Relaxed structures: P41212 Ti5Si4(100) on P-3m1 La2O3(0001)

1 cell of Ti5Si4(100) on 6 of La2O3(0001), with [010] along [1-100]; the film is strained by +1.8% and −3.1% in the plane and +0.3% along its normal. The learned potential PET-MAD placed the film on the substrate, for up to three pairs of terminations. DFT then relaxed up to 6 Å on each side of the interface, with the rest of the substrate held and the rest of the film rigid, and the same atoms of each slab alone.

The interface (36 La, 54 O, 32 Si and 40 Ti atoms), relaxed in r2SCAN+rVV10:
162
Lattice="0 6.7967 0 -11.7723 0 0 0 0 44.8" pbc="T T F"
O -7.849 2.262 6.969
O -3.925 2.262 6.969
O -0.001 2.262 6.969
O -9.812 5.66 6.969
O -5.888 5.66 6.969
O -1.963 5.66 6.969
La -9.813 1.127 7.597
La -5.889 1.127 7.597
La -1.965 1.127 7.597
La -7.851 4.525 7.597
La -3.927 4.525 7.597
La -0.003 4.525 7.597
O -11.77 0.007 9.132
O -7.846 0.007 9.132
O -3.922 0.007 9.132
O -9.808 3.405 9.132
O -5.883 3.405 9.132
O -1.959 3.405 9.132
La -7.851 2.263 10.626
La -3.927 2.263 10.626
La -0.003 2.263 10.626
La -9.813 5.662 10.626
La -5.889 5.662 10.626
La -1.965 5.662 10.626
O -9.808 1.134 11.299
O -5.884 1.134 11.299
O -1.96 1.134 11.299
O -11.77 4.532 11.299
O -7.846 4.532 11.299
O -3.922 4.532 11.299
O -7.848 2.266 13.065
O -3.924 2.266 13.065
O 0 2.266 13.065
O -9.81 5.664 13.065
O -5.886 5.664 13.065
O -1.962 5.664 13.065
La -9.81 1.133 13.723
La -5.886 1.133 13.723
La -1.962 1.133 13.723
La -7.848 4.531 13.723
La -3.924 4.531 13.723
La 0 4.531 13.723
O -7.848 0 15.214
O -3.924 0 15.214
O 0 0 15.214
O -9.81 3.398 15.214
O -5.886 3.398 15.214
O -1.962 3.398 15.214
La -7.848 2.266 16.705
La -3.924 2.266 16.705
La 0 2.266 16.705
La -9.81 5.664 16.705
La -5.886 5.664 16.705
La -1.962 5.664 16.705
O -9.81 1.133 17.363
O -5.886 1.133 17.363
O -1.962 1.133 17.363
O -7.848 4.531 17.363
O -3.924 4.531 17.363
O 0 4.531 17.363
O -9.726 5.689 19.131
O -0.05 2.231 19.151
O -7.81 2.285 19.164
O -3.909 2.262 19.178
O -1.985 5.715 19.155
O -5.939 5.592 19.276
La -1.982 1.141 19.79
La -9.793 1.181 19.822
La -3.893 4.529 19.835
La -11.716 4.572 19.789
La -5.887 1.109 19.878
La -7.937 4.466 19.886
O -10.09 3.327 21.108
O -1.779 3.801 21.39
O -4.212 6.613 21.414
O -11.291 6.686 21.446
O -7.714 0.445 21.648
O -5.51 3.08 21.602
O -1.931 1.113 22.234
O -7.871 4.5 22.447
La 0.001 2.379 22.592
La -5.826 5.549 22.77
La -3.854 2.076 22.948
La -1.838 5.673 22.865
La -9.684 5.9 22.965
La -7.608 2.298 23.168
O -9.767 1.511 23.646
O -3.781 4.388 23.686
O -11.594 4.558 23.743
O -5.664 0.876 23.982
Si -0.831 0.616 25.262
Ti -10.334 1.781 25.454
Ti -3.932 4.318 25.535
Ti -11.51 4.949 25.603
Ti -5.501 0.489 25.827
Si -6.466 4.804 25.831
Ti -1.494 2.764 26.445
Si -7.92 1.557 26.486
Ti -8.77 3.993 26.652
Si -9.587 6.493 26.657
Ti -2.65 6.499 26.799
Si -3.933 2.14 26.924
Si -11.001 3.152 27.509
Si -4.952 5.355 27.603
Ti -11.763 0.643 27.759
Ti -6.256 2.955 27.896
Si -1.011 4.821 27.931
Ti -7.348 6.247 27.852
Si -2.189 1.595 28.595
Ti -10.363 5.273 28.801
Ti -4.448 0.579 28.939
Ti -9.22 1.864 28.871
Ti -3.321 3.965 28.944
Si -8.103 4.255 29.183
Si -6.843 0.92 29.814
Ti -0.366 2.864 29.919
Ti -1.438 6.332 29.857
Ti -5.901 5.15 30.05
Si -5.158 2.611 30.24
Si -10.823 0.442 30.271
Si -9.772 3.872 30.846
Si -3.708 6.013 30.919
Ti -2.953 1.743 31.087
Ti -7.412 2.947 31.244
Ti -8.452 6.27 31.198
Si -2.011 4.324 31.28
Si -0.762 0.871 31.937
Ti -5.526 0.568 32.22
Ti -4.368 3.904 32.211
Ti -10.274 1.917 32.262
Ti -11.4 5.262 32.255
Si -6.635 4.961 32.535
Si -7.887 1.502 33.165
Ti -1.549 2.873 33.218
Ti -8.835 4.085 33.335
Ti -2.585 6.349 33.266
Si -9.582 6.62 33.532
Si -3.914 1.932 33.64
Si -11.04 3.257 34.186
Si -4.97 5.392 34.212
Ti -0.01 0.701 34.401
Ti -6.26 2.961 34.542
Si -0.966 4.92 34.619
Ti -7.331 6.299 34.615
Si -2.22 1.493 35.278
Ti -9.215 1.846 35.445
Ti -3.362 3.907 35.495
Ti -10.376 5.351 35.539
Ti -4.481 0.529 35.716
Si -8.111 4.223 35.806
Ti -0.471 2.948 36.406
Si -6.893 0.982 36.604
Ti -1.364 6.286 36.628
Ti -5.959 5.153 36.778
Si -10.896 0.675 36.956
Si -5.125 2.729 37.03
Si -9.855 3.689 37.433
Ti -8.615 6.083 37.484
Ti -2.868 1.705 37.72
Si -3.639 5.881 37.666
Ti -7.488 3.061 37.901
Si -2.099 4.132 37.904

The strained slab of P41212 Ti5Si4(100) alone (32 Si and 40 Ti atoms), relaxed in r2SCAN+rVV10:
72
Lattice="0 6.7967 0 -11.7723 0 0 0 0 25.92" pbc="T T F"
Si -0.845 0.514 6.551
Ti -10.472 1.793 6.92
Ti -3.938 4.15 7.041
Si -6.375 4.751 7.224
Ti -11.446 5.114 7.213
Ti -5.425 0.356 7.362
Si -7.919 1.523 7.74
Ti -1.453 2.691 7.811
Ti -8.761 3.973 8
Si -9.526 6.539 8.104
Ti -2.623 6.409 8.199
Si -3.894 2.061 8.355
Si -10.984 3.141 8.923
Si -4.902 5.26 9.016
Ti -11.752 0.602 9.126
Ti -7.272 6.223 9.215
Ti -6.248 2.866 9.255
Si -0.993 4.758 9.354
Si -2.161 1.535 9.995
Ti -9.189 1.807 10.226
Ti -10.337 5.246 10.2
Ti -4.444 0.512 10.318
Ti -3.298 3.895 10.363
Si -8.079 4.206 10.548
Si -6.832 0.867 11.206
Ti -0.344 2.815 11.314
Ti -1.419 6.285 11.266
Ti -5.884 5.094 11.449
Si -5.147 2.552 11.626
Si -10.809 0.413 11.652
Si -9.755 3.822 12.239
Si -3.69 5.963 12.311
Ti -2.935 1.693 12.48
Ti -7.395 2.897 12.636
Ti -8.434 6.221 12.591
Si -1.994 4.274 12.672
Si -0.744 0.821 13.329
Ti -5.509 0.518 13.613
Ti -4.351 3.854 13.603
Ti -11.382 5.212 13.647
Ti -10.256 1.867 13.655
Si -6.617 4.912 13.927
Si -7.869 1.453 14.558
Ti -1.531 2.823 14.611
Ti -8.818 4.035 14.727
Ti -2.567 6.299 14.659
Si -9.565 6.57 14.925
Si -3.897 1.883 15.033
Si -11.022 3.207 15.578
Si -4.952 5.342 15.605
Ti -11.764 0.651 15.793
Ti -6.242 2.911 15.935
Si -0.949 4.87 16.012
Ti -7.313 6.249 16.008
Si -2.202 1.443 16.67
Ti -9.197 1.796 16.838
Ti -3.344 3.857 16.888
Ti -10.358 5.301 16.931
Ti -4.463 0.48 17.109
Si -8.093 4.173 17.198
Ti -0.454 2.899 17.799
Si -6.875 0.932 17.997
Ti -1.347 6.237 18.021
Ti -5.941 5.103 18.17
Si -10.878 0.625 18.348
Si -5.107 2.679 18.422
Si -9.838 3.639 18.825
Ti -8.597 6.033 18.877
Ti -2.85 1.655 19.112
Si -3.622 5.831 19.059
Ti -7.47 3.011 19.294
Si -2.081 4.082 19.297

The interface (36 La, 54 O, 32 Si and 40 Ti atoms), relaxed in r2SCAN+rVV10:
162
Lattice="0 6.7967 0 -11.7723 0 0 0 0 44.8" pbc="T T F"
O -7.849 2.262 6.914
O -3.925 2.262 6.914
O -0.001 2.262 6.914
O -9.812 5.66 6.914
O -5.888 5.66 6.914
O -1.963 5.66 6.914
La -9.813 1.127 7.542
La -5.889 1.127 7.542
La -1.965 1.127 7.542
La -7.851 4.525 7.542
La -3.927 4.525 7.542
La -0.003 4.525 7.542
O -11.77 0.007 9.077
O -7.846 0.007 9.077
O -3.922 0.007 9.077
O -9.808 3.405 9.077
O -5.883 3.405 9.077
O -1.959 3.405 9.077
La -7.851 2.263 10.571
La -3.927 2.263 10.571
La -0.003 2.263 10.571
La -9.813 5.662 10.571
La -5.889 5.662 10.571
La -1.965 5.662 10.571
O -9.808 1.134 11.244
O -5.884 1.134 11.244
O -1.96 1.134 11.244
O -11.77 4.532 11.244
O -7.846 4.532 11.244
O -3.922 4.532 11.244
O -7.848 2.266 13.01
O -3.924 2.266 13.01
O 0 2.266 13.01
O -9.81 5.664 13.01
O -5.886 5.664 13.01
O -1.962 5.664 13.01
La -9.81 1.133 13.668
La -5.886 1.133 13.668
La -1.962 1.133 13.668
La -7.848 4.531 13.668
La -3.924 4.531 13.668
La 0 4.531 13.668
O -7.848 0 15.159
O -3.924 0 15.159
O 0 0 15.159
O -9.81 3.398 15.159
O -5.886 3.398 15.159
O -1.962 3.398 15.159
La -7.848 2.266 16.65
La -3.924 2.266 16.65
La 0 2.266 16.65
La -9.81 5.664 16.65
La -5.886 5.664 16.65
La -1.962 5.664 16.65
O -9.81 1.133 17.308
O -5.886 1.133 17.308
O -1.962 1.133 17.308
O -7.848 4.531 17.308
O -3.924 4.531 17.308
O 0 4.531 17.308
O -2.008 5.65 19.02
O -11.765 2.239 19.066
O -3.908 2.248 19.106
O -5.882 5.627 19.094
O -7.853 2.306 19.176
O -9.773 5.759 19.314
La -1.944 1.084 19.729
La -3.9 4.53 19.747
La -5.886 1.108 19.754
La -9.819 1.252 19.849
La -0.082 4.526 19.756
La -7.808 4.543 19.852
O -1.904 3.224 21.279
O -5.613 3.333 21.255
O -10.347 3.62 21.261
O -3.82 6.763 21.323
O -7.338 0.012 21.433
O -0.46 0.004 21.474
O -9.709 1.11 22.342
La -3.885 2.174 22.449
O -7.906 4.21 22.537
La -9.769 5.589 22.601
La -11.771 2.312 22.74
La -5.935 5.424 22.78
La -7.742 2.008 23.169
La -1.898 5.907 23.158
O -3.793 4.424 23.447
O -11.725 4.638 23.604
O -5.506 0.818 23.691
O -2.279 1.386 23.93
Ti -3.924 3.999 25.251
Si -10.104 2.441 25.391
Ti -11.185 4.775 25.424
Si -11.632 0.653 25.506
Ti -5.066 0.69 25.505
Si -6.251 3.261 25.776
Ti -2.329 1.603 25.869
Si -7.195 6.066 26.182
Si -1.615 4.044 26.311
Ti -9.468 0.285 26.614
Si -3.258 5.924 26.601
Ti -8.578 3.816 26.8
Si -4.416 2.526 27.286
Ti -0.852 6.226 27.512
Ti -6.694 1.427 27.631
Ti -11.497 2.782 27.659
Ti -5.523 4.925 27.77
Si -10.377 5.179 27.933
Ti -3.67 0.503 28.581
Si -9.074 1.81 28.556
Ti -2.636 3.808 28.693
Ti -8.123 6.025 28.77
Si -1.29 1.338 29.029
Si -7.373 3.481 29.006
Si -5.928 0.136 29.648
Si -0.26 4.801 29.576
Ti -5.169 2.67 29.824
Ti -10.689 0.375 29.909
Ti -9.654 3.852 29.968
Si -4.214 5.289 30.051
Si -2.984 1.784 30.67
Ti -6.591 4.817 30.943
Ti -7.749 1.481 30.953
Ti -0.724 2.83 30.995
Ti -1.85 6.175 30.988
Si -8.858 5.874 31.267
Si -10.132 2.427 31.925
Ti -4.803 0.466 32.007
Ti -3.749 3.802 31.959
Ti -11.066 5.001 32.113
Si -0.033 0.738 32.292
Si -6.118 2.866 32.361
Si -7.162 6.279 32.932
Si -1.498 4.144 32.958
Ti -2.241 1.611 33.134
Ti -9.54 0.401 33.319
Ti -8.482 3.875 33.259
Si -3.18 5.837 33.37
Si -4.431 2.481 34.044
Ti -11.435 2.789 34.199
Ti -0.805 6.186 34.271
Ti -6.689 1.429 34.375
Ti -5.538 4.895 34.371
Si -10.299 5.154 34.591
Si -9.104 1.922 35.215
Ti -3.627 0.47 35.349
Ti -2.623 3.832 35.307
Ti -8.109 6.077 35.435
Si -1.262 1.443 35.568
Si -7.348 3.548 35.651
Si -0.246 4.629 36.239
Si -5.881 0.133 36.444
Ti -10.737 0.295 36.355
Ti -5.131 2.707 36.571
Ti -9.598 3.961 36.764
Si -4.271 5.167 36.859
Ti -1.741 6.38 37.239
Ti -7.804 1.536 37.348
Si -2.754 1.976 37.346
Ti -0.303 2.526 37.566
Ti -6.812 4.852 37.663
Si -8.972 6.135 37.969

The strained slab of P41212 Ti5Si4(100) alone (32 Si and 40 Ti atoms), relaxed in r2SCAN+rVV10:
72
Lattice="0 6.7967 0 -11.7723 0 0 0 0 25.92" pbc="T T F"
Si -10.278 2.638 6.632
Ti -3.827 3.721 6.599
Si -11.768 0.871 6.805
Ti -10.985 5.097 6.793
Ti -4.991 0.668 7.037
Si -6.196 3.08 7.071
Si -1.45 4.077 7.449
Si -7.251 6.084 7.556
Ti -2.287 1.642 7.742
Ti -9.485 0.474 7.868
Si -3.244 5.792 7.899
Ti -8.605 3.799 8.089
Si -4.456 2.558 8.697
Ti -0.834 6.253 8.809
Ti -6.712 1.432 8.982
Ti -11.49 2.873 9.054
Ti -5.558 4.921 9.065
Si -10.348 5.28 9.243
Ti -3.692 0.477 9.883
Si -9.098 1.852 9.894
Ti -2.609 3.845 9.95
Ti -8.134 6.073 10.12
Si -1.327 1.384 10.319
Si -7.398 3.515 10.33
Si -0.27 4.843 10.888
Si -5.934 0.154 10.995
Ti -10.71 0.423 11.246
Ti -5.194 2.7 11.174
Ti -9.674 3.898 11.289
Si -4.225 5.287 11.363
Si -3.003 1.815 11.996
Ti -7.768 1.512 12.28
Ti -0.743 2.861 12.322
Ti -6.61 4.848 12.27
Ti -1.869 6.206 12.314
Si -8.876 5.905 12.594
Ti -4.822 0.496 13.334
Si -10.151 2.457 13.252
Ti -3.767 3.833 13.286
Ti -11.084 5.032 13.44
Si -0.051 0.768 13.618
Si -6.136 2.897 13.688
Si -1.517 4.174 14.284
Si -7.181 6.31 14.259
Ti -2.259 1.642 14.461
Ti -9.559 0.431 14.645
Ti -8.5 3.906 14.585
Si -3.199 5.867 14.696
Si -4.449 2.512 15.37
Ti -11.453 2.819 15.526
Ti -0.823 6.216 15.598
Ti -6.707 1.46 15.702
Ti -5.556 4.926 15.698
Si -10.317 5.184 15.917
Si -9.123 1.952 16.542
Ti -2.642 3.863 16.634
Ti -3.645 0.5 16.675
Ti -8.128 6.108 16.762
Si -1.281 1.474 16.894
Si -7.366 3.579 16.978
Si -0.265 4.66 17.566
Ti -10.756 0.326 17.681
Si -5.9 0.164 17.77
Ti -5.15 2.737 17.897
Ti -9.616 3.991 18.09
Si -4.29 5.198 18.186
Ti -1.76 6.411 18.566
Ti -7.822 1.567 18.674
Si -2.773 2.006 18.672
Ti -0.322 2.557 18.893
Ti -6.831 4.882 18.989
Si -8.99 6.166 19.295

The interface (36 La, 54 O, 32 Si and 40 Ti atoms), relaxed in r2SCAN+rVV10:
162
Lattice="0 6.7967 0 -11.7723 0 0 0 0 44.8" pbc="T T F"
O -7.849 2.262 6.524
O -3.925 2.262 6.524
O -0.001 2.262 6.524
O -9.812 5.66 6.524
O -5.888 5.66 6.524
O -1.963 5.66 6.524
La -9.813 1.127 7.152
La -5.889 1.127 7.152
La -1.965 1.127 7.152
La -7.851 4.525 7.152
La -3.927 4.525 7.152
La -0.003 4.525 7.152
O -11.77 0.007 8.687
O -7.846 0.007 8.687
O -3.922 0.007 8.687
O -9.808 3.405 8.687
O -5.883 3.405 8.687
O -1.959 3.405 8.687
La -7.851 2.263 10.181
La -3.927 2.263 10.181
La -0.003 2.263 10.181
La -9.813 5.662 10.181
La -5.889 5.662 10.181
La -1.965 5.662 10.181
O -9.808 1.134 10.854
O -5.884 1.134 10.854
O -1.96 1.134 10.854
O -11.77 4.532 10.854
O -7.846 4.532 10.854
O -3.922 4.532 10.854
O -7.848 2.266 12.62
O -3.924 2.266 12.62
O 0 2.266 12.62
O -9.81 5.664 12.62
O -5.886 5.664 12.62
O -1.962 5.664 12.62
La -9.81 1.133 13.279
La -5.886 1.133 13.279
La -1.962 1.133 13.279
La -7.848 4.531 13.279
La -3.924 4.531 13.279
La 0 4.531 13.279
O -7.848 0 14.769
O -3.924 0 14.769
O 0 0 14.769
O -9.81 3.398 14.769
O -5.886 3.398 14.769
O -1.962 3.398 14.769
La -7.848 2.266 16.26
La -3.924 2.266 16.26
La 0 2.266 16.26
La -9.81 5.664 16.26
La -5.886 5.664 16.26
La -1.962 5.664 16.26
O -9.81 1.133 16.918
O -5.886 1.133 16.918
O -1.962 1.133 16.918
O -7.848 4.531 16.918
O -3.924 4.531 16.918
O 0 4.531 16.918
O -5.887 5.726 18.645
O -1.912 5.698 18.632
O -9.852 5.655 18.656
O -7.909 2.215 18.803
O -3.927 2.258 18.848
O -11.722 2.222 18.867
La -3.913 4.622 19.317
La -5.968 1.119 19.382
La -1.938 1.095 19.353
La -11.771 4.532 19.395
La -7.858 4.553 19.388
La -9.758 0.973 19.517
O -7.973 6.465 20.714
O -5.789 3.839 20.823
O -3.713 6.666 20.848
O -1.912 3.65 20.924
O -0.112 6.621 21.018
O -9.943 3.734 21.246
O -6.096 1.332 21.892
La -4.034 2.366 21.979
La -5.951 5.766 22.216
La -1.932 5.71 22.346
La -11.688 2.312 22.376
O -9.709 1.131 22.586
La -7.874 2.439 22.774
La -9.826 5.62 22.768
O -2.024 1.371 22.857
O -3.941 4.431 23.152
O -7.772 4.732 23.259
O -0.169 4.325 23.638
Si -4.774 0.473 24.565
Ti -2.494 1.516 24.685
Ti -3.671 4.939 24.935
Ti -0.744 3.886 25.452
Si -0.043 1.348 25.608
Ti -5.395 2.561 25.735
Si -1.644 6.337 25.934
Ti -6.531 6.181 26.033
Si -7.836 1.964 26.138
Si -3.019 3.004 26.633
Si -8.896 4.866 26.634
Ti -3.874 0.461 26.999
Ti -11.119 6.019 26.977
Ti -10.204 2.561 27.165
Si -4.882 4.589 27.165
Si -6.122 1.342 27.788
Ti -8.347 0.211 28.044
Ti -1.332 1.574 28.031
Ti -2.472 5.073 28.004
Ti -7.201 3.73 28.164
Si -0.221 4.013 28.248
Si -10.724 0.624 28.983
Ti -4.247 2.618 29.08
Ti -5.321 6.093 29.054
Ti -9.79 4.86 29.208
Si -9.031 2.296 29.424
Si -2.929 0.205 29.464
Si -1.89 3.614 29.98
Si -7.59 5.742 30.086
Ti -6.835 1.482 30.275
Ti -0.562 5.995 30.34
Ti -11.303 2.681 30.371
Si -5.883 4.061 30.448
Si -4.634 0.608 31.105
Ti -9.399 0.305 31.388
Ti -2.374 1.654 31.431
Ti -8.241 3.641 31.379
Ti -3.5 4.999 31.423
Si -10.507 4.699 31.703
Si -0.01 1.251 32.36
Ti -5.398 2.626 32.395
Ti -6.453 6.086 32.443
Ti -0.943 3.825 32.548
Si -1.691 6.355 32.722
Si -7.764 1.679 32.801
Si -3.139 2.999 33.377
Si -8.823 5.107 33.36
Ti -3.884 0.448 33.589
Ti -10.14 2.7 33.689
Si -4.832 4.668 33.805
Ti -11.2 6.016 33.761
Si -6.083 1.257 34.478
Ti -1.321 1.593 34.638
Ti -8.346 0.239 34.824
Ti -7.223 3.678 34.754
Ti -2.474 5.099 34.765
Si -0.209 3.967 35.027
Ti -4.333 2.724 35.608
Si -10.781 0.711 35.698
Ti -5.202 6.035 35.809
Ti -9.758 4.887 35.867
Si -9.021 2.352 36.075
Si -2.994 0.436 36.156
Si -1.919 3.419 36.629
Ti -0.613 5.829 36.8
Si -7.474 5.71 36.884
Ti -6.767 1.469 36.972
Ti -11.285 2.81 37.196
Si -5.969 3.894 37.213
Ti -9.364 0.332 37.77
Ti -8.45 3.614 38.078
Si -10.578 4.958 38.385

The strained slab of P41212 Ti5Si4(100) alone (32 Si and 40 Ti atoms), relaxed in r2SCAN+rVV10:
72
Lattice="0 6.7967 0 -11.7723 0 0 0 0 28" pbc="T T F"
Si -4.734 0.242 6.939
Ti -2.611 1.582 7.32
Ti -3.497 4.883 7.613
Si -0.121 1.346 8.209
Ti -5.417 2.384 8.171
Ti -0.911 3.755 8.405
Si -1.623 6.322 8.515
Ti -6.547 6.248 8.588
Si -7.815 1.811 8.758
Si -8.917 4.791 9.242
Si -3.151 2.89 9.305
Ti -3.912 0.353 9.512
Ti -11.11 5.99 9.558
Si -4.949 4.52 9.675
Ti -10.255 2.504 9.775
Si -6.123 1.291 10.379
Ti -8.376 0.149 10.644
Ti -2.512 4.989 10.577
Ti -1.371 1.561 10.652
Ti -7.238 3.641 10.75
Si -0.245 3.983 10.908
Si -10.762 0.572 11.586
Ti -5.352 6.022 11.627
Ti -4.274 2.538 11.701
Ti -9.811 4.799 11.815
Si -2.97 0.134 12.037
Si -9.062 2.235 12.026
Si -1.921 3.559 12.597
Si -7.61 5.673 12.68
Ti -6.859 1.416 12.873
Ti -0.594 5.939 12.95
Ti -11.335 2.619 12.984
Si -5.914 3.994 13.045
Si -4.665 0.54 13.702
Ti -9.429 0.237 13.985
Ti -2.404 1.586 14.027
Ti -8.271 3.574 13.976
Ti -3.53 4.931 14.02
Si -10.538 4.631 14.3
Si -0.04 1.183 14.957
Ti -5.429 2.558 14.991
Ti -6.483 6.019 15.039
Ti -0.973 3.757 15.145
Si -1.721 6.287 15.319
Si -7.795 1.611 15.398
Si -3.17 2.932 15.974
Si -8.853 5.04 15.957
Ti -3.915 0.38 16.186
Ti -10.171 2.632 16.286
Si -4.863 4.6 16.402
Ti -11.23 5.948 16.358
Si -6.113 1.189 17.075
Ti -1.351 1.526 17.235
Ti -8.377 0.171 17.421
Ti -7.254 3.61 17.351
Ti -2.505 5.031 17.362
Si -0.24 3.899 17.624
Ti -4.364 2.656 18.205
Si -10.812 0.643 18.294
Ti -5.232 5.968 18.406
Ti -9.789 4.819 18.464
Si -9.051 2.284 18.672
Si -3.024 0.369 18.753
Si -1.949 3.351 19.226
Ti -0.644 5.761 19.397
Si -7.505 5.643 19.481
Ti -6.798 1.402 19.569
Ti -11.315 2.742 19.793
Si -5.999 3.826 19.81
Ti -9.395 0.264 20.367
Ti -8.48 3.546 20.674
Si -10.608 4.89 20.982
